Relaxed structures: I4/mmm SnF4(001) on Fm-3m TbN(100)

4 cells of SnF4(001) on 5 of TbN(100), with [010] along [01-3]; the film is strained by −4.4% and −4.4% in the plane and +0.3% along its normal. The learned potential PET-MAD placed the film on the substrate, for up to three pairs of terminations. DFT then relaxed up to 6 Å on each side of the interface, with the rest of the substrate held and the rest of the film rigid, and the same atoms of each slab alone.

The interface (80 F, 45 N, 20 Sn and 45 Tb atoms), relaxed in r2SCAN+rVV10:
190
Lattice="3.4758 6.9516 0 -6.9516 3.4758 0 0 0 56" pbc="T T F"
Tb -3.476 3.474 7.445
Tb 0 3.474 7.445
Tb -3.476 6.95 7.445
Tb 0 6.95 7.445
Tb -3.476 10.425 7.445
N -1.743 1.734 7.478
N -5.219 5.21 7.478
N -1.743 5.21 7.478
N 1.733 5.21 7.478
N -1.743 8.686 7.478
Tb -1.734 1.739 9.818
N -3.481 3.474 9.801
N -0.005 3.474 9.801
Tb -5.21 5.214 9.818
Tb -1.734 5.214 9.818
Tb 1.742 5.214 9.818
N -3.481 6.95 9.801
N -0.005 6.95 9.801
N 3.47 6.95 9.801
Tb -1.734 8.69 9.818
Tb 0 0 12.261
N -1.738 1.738 12.261
Tb -3.476 3.476 12.261
Tb 0 3.476 12.261
N -5.214 5.214 12.261
N -1.738 5.214 12.261
N 1.738 5.214 12.261
Tb -3.476 6.952 12.261
Tb 0 6.952 12.261
N -1.738 8.69 12.261
N 0 0 14.718
Tb -1.738 1.738 14.718
N -3.476 3.476 14.718
N 0 3.476 14.718
Tb -5.214 5.214 14.718
Tb -1.738 5.214 14.718
Tb 1.738 5.214 14.718
N -3.476 6.952 14.718
N 0 6.952 14.718
Tb -1.738 8.69 14.718
Tb 0 0 17.176
N -1.738 1.738 17.176
Tb -3.476 3.476 17.176
Tb 0 3.476 17.176
N -5.214 5.214 17.176
N -1.738 5.214 17.176
N 1.738 5.214 17.176
Tb -3.476 6.952 17.176
Tb 0 6.952 17.176
N -1.738 8.69 17.176
N 0 0 19.634
Tb -1.738 1.738 19.634
N -3.476 3.476 19.634
N 0 3.476 19.634
Tb -5.214 5.214 19.634
Tb -1.738 5.214 19.634
Tb 1.738 5.214 19.634
N -3.476 6.952 19.634
N 0 6.952 19.634
Tb -1.738 8.69 19.634
Tb 0 0 22.092
N -1.738 1.738 22.092
Tb -3.476 3.476 22.092
Tb 0 3.476 22.092
N -5.214 5.214 22.092
N -1.738 5.214 22.092
N 1.738 5.214 22.092
Tb -3.476 6.952 22.092
Tb 0 6.952 22.092
N -1.738 8.69 22.092
N -0.001 0.006 24.532
N -3.481 3.474 24.534
N 0.006 3.479 24.534
N -3.474 6.946 24.532
Tb -1.731 1.747 24.558
Tb -5.213 5.214 24.569
Tb -1.744 5.205 24.557
Tb 1.746 5.208 24.556
N 0 6.952 24.572
Tb -1.745 8.696 24.556
N -1.758 1.763 26.848
N -1.717 5.19 26.846
N 1.764 5.238 26.843
N -1.762 8.667 26.844
N -5.214 5.215 26.871
Tb -0.009 0.005 27.043
Tb -3.479 3.465 27.045
Tb 0.005 3.488 27.047
Tb -3.465 6.948 27.043
Tb 0.001 6.952 26.958
F -0.546 0.49 29.285
F -3.954 2.852 29.277
F 0.481 4.127 29.277
F -2.921 6.457 29.283
F 0.758 8.109 30.948
F 2.085 5.654 31.001
F -0.756 5.81 30.955
F -2.08 8.262 30.985
F -0.589 2.635 31.075
F -5.678 3.922 31.13
F -2.885 4.327 31.094
F -4.748 6.518 31.119
Sn -0.749 0.61 31.259
Sn -4.056 2.679 31.254
Sn 0.579 4.286 31.258
Sn -2.727 6.355 31.259
F -0.844 0.806 33.164
F -4.239 2.595 33.161
F -1.716 3.487 33.249
F 0.801 4.352 33.163
F -2.595 6.173 33.163
F -3.456 8.701 33.241
F -5.184 5.216 33.262
F 0.026 6.953 33.25
F -2.583 1.745 35.153
F 0.023 2.611 35.153
F -6.059 3.483 35.153
Sn -1.714 3.483 35.157
F -3.453 4.349 35.153
Sn -5.189 5.221 35.157
F -0.845 5.221 35.153
F 1.76 6.087 35.153
F -4.321 6.959 35.153
Sn 0.024 6.959 35.157
F -1.715 7.825 35.153
Sn -3.451 8.697 35.157
F -0.845 0.873 37.06
F -4.321 2.611 37.06
F -1.714 3.481 37.069
F 0.893 4.349 37.06
F -5.19 5.219 37.069
F -2.583 6.087 37.06
F 0.024 6.957 37.069
F -3.452 8.695 37.069
Sn -0.845 0.877 38.972
F -2.584 1.742 38.969
Sn -4.32 2.615 38.972
F 0.024 2.614 38.969
F -6.06 3.48 38.969
F -3.452 4.352 38.969
Sn 0.893 4.353 38.972
F -0.846 5.218 38.969
Sn -2.582 6.09 38.972
F 1.762 6.09 38.969
F -4.322 6.956 38.969
F -1.714 7.828 38.969
F -0.845 0.875 40.884
F -4.321 2.612 40.884
F -1.714 3.48 40.875
F 0.893 4.35 40.884
F -5.19 5.218 40.875
F -2.583 6.088 40.884
F 0.024 6.956 40.875
F -3.452 8.694 40.875
F -2.583 1.745 42.784
F 0.023 2.611 42.785
F -6.059 3.483 42.784
Sn -1.714 3.483 42.788
F -3.453 4.349 42.785
Sn -5.189 5.221 42.788
F -0.845 5.221 42.784
F 1.76 6.087 42.785
F -4.321 6.959 42.784
Sn 0.024 6.959 42.788
F -1.715 7.825 42.785
Sn -3.451 8.697 42.788
F -1.716 3.484 44.69
F -5.192 5.222 44.69
F 0.022 6.96 44.69
F -3.454 8.698 44.69
F -0.857 0.874 44.794
F -4.332 2.612 44.794
F 0.881 4.35 44.794
F -2.595 6.088 44.794
Sn -0.863 0.868 46.696
F -2.587 1.763 46.72
Sn -4.338 2.606 46.696
F 0.04 2.591 46.722
F -6.062 3.501 46.72
F -3.435 4.329 46.722
Sn 0.875 4.344 46.696
F -0.849 5.239 46.72
Sn -2.6 6.082 46.696
F 1.778 6.067 46.722
F -4.324 6.977 46.72
F -1.697 7.805 46.722
F -0.882 0.871 48.581
F -4.358 2.609 48.581
F 0.856 4.347 48.581
F -2.62 6.085 48.581

The strained slab of I4/mmm SnF4(001) alone (80 F and 20 Sn atoms), relaxed in r2SCAN+rVV10:
100
Lattice="3.4758 6.9516 0 -6.9516 3.4758 0 0 0 33.6" pbc="T T F"
F -0.832 0.868 7.124
F -4.313 2.603 7.125
F 0.902 4.343 7.124
F -2.572 6.081 7.125
Sn -0.834 0.867 8.998
Sn -4.31 2.604 8.999
F -0.458 2.851 8.964
F -5.801 3.967 8.964
F -2.948 4.095 8.962
Sn 0.904 4.343 8.997
F -0.588 5.705 8.963
F 2.267 5.834 8.961
Sn -2.572 6.08 8.998
F -4.556 6.457 8.962
F -2.196 8.064 8.965
F 0.657 8.194 8.963
F -0.834 0.869 10.889
F -4.309 2.607 10.889
F 0.906 4.348 10.888
F -2.574 6.081 10.889
F -1.701 3.479 11.218
F -5.18 5.216 11.218
F 0.035 6.954 11.218
F -3.439 8.693 11.218
F -2.572 1.743 13.104
F 0.034 2.608 13.104
F -6.047 3.481 13.104
Sn -1.702 3.481 13.107
F -3.442 4.346 13.104
Sn -5.178 5.219 13.107
F -0.834 5.219 13.104
F 1.772 6.084 13.104
F -4.309 6.957 13.104
Sn 0.036 6.957 13.107
F -1.704 7.822 13.104
Sn -3.44 8.695 13.107
F -0.834 0.871 15.01
F -4.31 2.609 15.01
F -1.702 3.479 15.019
F 0.904 4.347 15.01
F -5.178 5.217 15.019
F -2.572 6.085 15.01
F 0.036 6.955 15.019
F -3.44 8.693 15.019
Sn -0.833 0.874 16.923
F -2.573 1.74 16.92
Sn -4.309 2.612 16.923
F 0.035 2.612 16.919
F -6.049 3.477 16.92
F -3.441 4.35 16.919
Sn 0.905 4.35 16.923
F -0.835 5.215 16.92
Sn -2.571 6.088 16.923
F 1.773 6.088 16.919
F -4.311 6.953 16.92
F -1.703 7.825 16.919
F -0.833 0.872 18.835
F -4.309 2.61 18.835
F -1.703 3.478 18.826
F 0.904 4.348 18.835
F -5.179 5.216 18.826
F -2.571 6.086 18.835
F 0.035 6.954 18.826
F -3.441 8.692 18.826
F -2.572 1.743 20.735
F 0.034 2.608 20.735
F -6.047 3.481 20.735
Sn -1.702 3.481 20.739
F -3.442 4.346 20.735
Sn -5.178 5.219 20.739
F -0.834 5.219 20.735
F 1.772 6.084 20.735
F -4.309 6.957 20.735
Sn 0.036 6.957 20.739
F -1.704 7.822 20.735
Sn -3.44 8.695 20.739
F -1.705 3.482 22.641
F -5.181 5.22 22.641
F 0.033 6.957 22.641
F -3.443 8.695 22.641
F -0.845 0.872 22.744
F -4.321 2.61 22.744
F 0.893 4.347 22.744
F -2.583 6.085 22.744
Sn -0.851 0.866 24.647
Sn -4.327 2.603 24.647
Sn 0.887 4.341 24.647
Sn -2.589 6.079 24.647
F -2.575 1.761 24.671
F 0.052 2.589 24.673
F -6.051 3.498 24.671
F -3.424 4.327 24.673
F -0.837 5.236 24.671
F 1.79 6.064 24.673
F -4.313 6.974 24.671
F -1.686 7.802 24.673
F -0.87 0.869 26.532
F -4.346 2.607 26.532
F 0.868 4.345 26.532
F -2.608 6.083 26.532
